Relaxed structures: Al0.125Ga0.875Sb/Al0.125Ga0.875As0.4375Sb0.5625 on AlAs0.5Sb0.5(001)

Each layer is strained to the substrate's lattice, and an alloy is one quasirandom cell.

A superlattice of the two layers (Al8As11Ga40Sb37), relaxed in r2SCAN:
96
Lattice="8.3651 0 0 0 8.3651 0 0 0 36.6133" pbc="T T T"
Ga 4.17 0.009 0.737
Ga 4.149 4.179 0.714
Al 8.36 0.097 0.774
Ga 0.027 4.099 0.764
Sb 2.098 0.018 2.345
Sb 6.251 0.013 2.329
Sb 2.101 4.164 2.349
Sb 6.258 4.172 2.284
Ga 2.114 2.089 3.937
Al 6.247 2.103 3.91
Ga 2.09 6.275 3.893
Ga 6.273 6.263 3.87
Sb 0 2.093 5.478
Sb 4.181 2.096 5.522
Sb 4.186 6.272 5.46
Sb 8.36 6.272 5.461
Ga 0.003 4.188 7.045
Ga 0.002 8.36 7.044
Ga 4.179 4.201 7.057
Ga 4.182 8.349 7.057
Sb 2.091 4.189 8.622
Sb 6.274 4.186 8.617
Sb 2.089 8.36 8.627
Sb 6.277 8.362 8.621
Ga 2.094 2.097 10.195
Ga 6.272 2.094 10.187
Ga 2.094 6.269 10.198
Ga 6.272 6.271 10.19
Sb 4.188 2.093 11.773
Sb 8.361 2.101 11.763
Sb 4.186 6.272 11.77
Sb 8.363 6.266 11.754
Ga 8.355 4.192 13.343
Al 0.001 8.358 13.336
Ga 4.177 8.362 13.346
Ga 4.199 4.185 13.351
Sb 2.092 4.184 14.9
Sb 6.28 4.191 14.949
Sb 2.092 8.359 14.926
Sb 6.27 8.352 14.919
Ga 2.082 2.102 16.476
Al 6.289 2.07 16.516
Ga 2.101 6.258 16.488
Ga 6.27 6.29 16.532
Sb 0.029 2.077 18.097
Sb 4.159 2.074 18.051
Sb 0.026 6.289 18.081
Sb 4.164 6.278 18.096
Ga 0.005 4.19 19.64
Ga 4.177 4.15 19.618
Ga 4.09 0.022 19.67
Al 0.134 8.361 19.716
Sb 6.264 0.009 21.143
As 2.127 0.016 21.176
Sb 2.105 4.172 21.199
Sb 6.259 4.162 21.198
Al 2.193 6.398 22.637
Ga 2.101 1.989 22.693
Ga 6.174 6.3 22.707
Ga 6.271 2.051 22.764
As 0.015 2.019 24.104
As 4.172 2.047 24.1
Sb 0.007 6.307 24.141
As 4.166 6.33 24.116
Ga 4.168 4.18 25.388
Ga 0.012 4.046 25.489
Ga 4.181 0.02 25.565
Ga 8.359 0.096 25.663
As 2.119 0.042 26.987
As 6.24 0.044 26.991
Sb 2.124 4.149 26.995
Sb 6.24 4.149 26.995
Ga 2.095 6.381 28.384
Ga 6.269 6.395 28.406
Ga 2.192 1.991 28.496
Ga 6.164 1.978 28.516
Sb 0.009 2.036 29.977
As 4.164 2.011 29.964
Sb 0.015 6.342 29.968
Sb 4.168 6.313 29.969
Ga 4.178 4.047 31.342
Ga 4.107 0.095 31.516
Ga 8.361 4.188 31.454
Al 0.124 0.008 31.648
As 2.153 0.046 33.046
Sb 6.243 0.032 33.045
Sb 6.228 4.146 32.976
Sb 2.13 4.158 32.963
Al 2.222 6.368 34.429
Ga 2.104 2.038 34.537
Ga 6.131 6.258 34.518
Ga 6.265 2.104 34.626
As 0.021 2.09 35.948
Sb 0.01 6.275 35.898
As 4.163 2.087 35.965
As 4.148 6.286 35.965
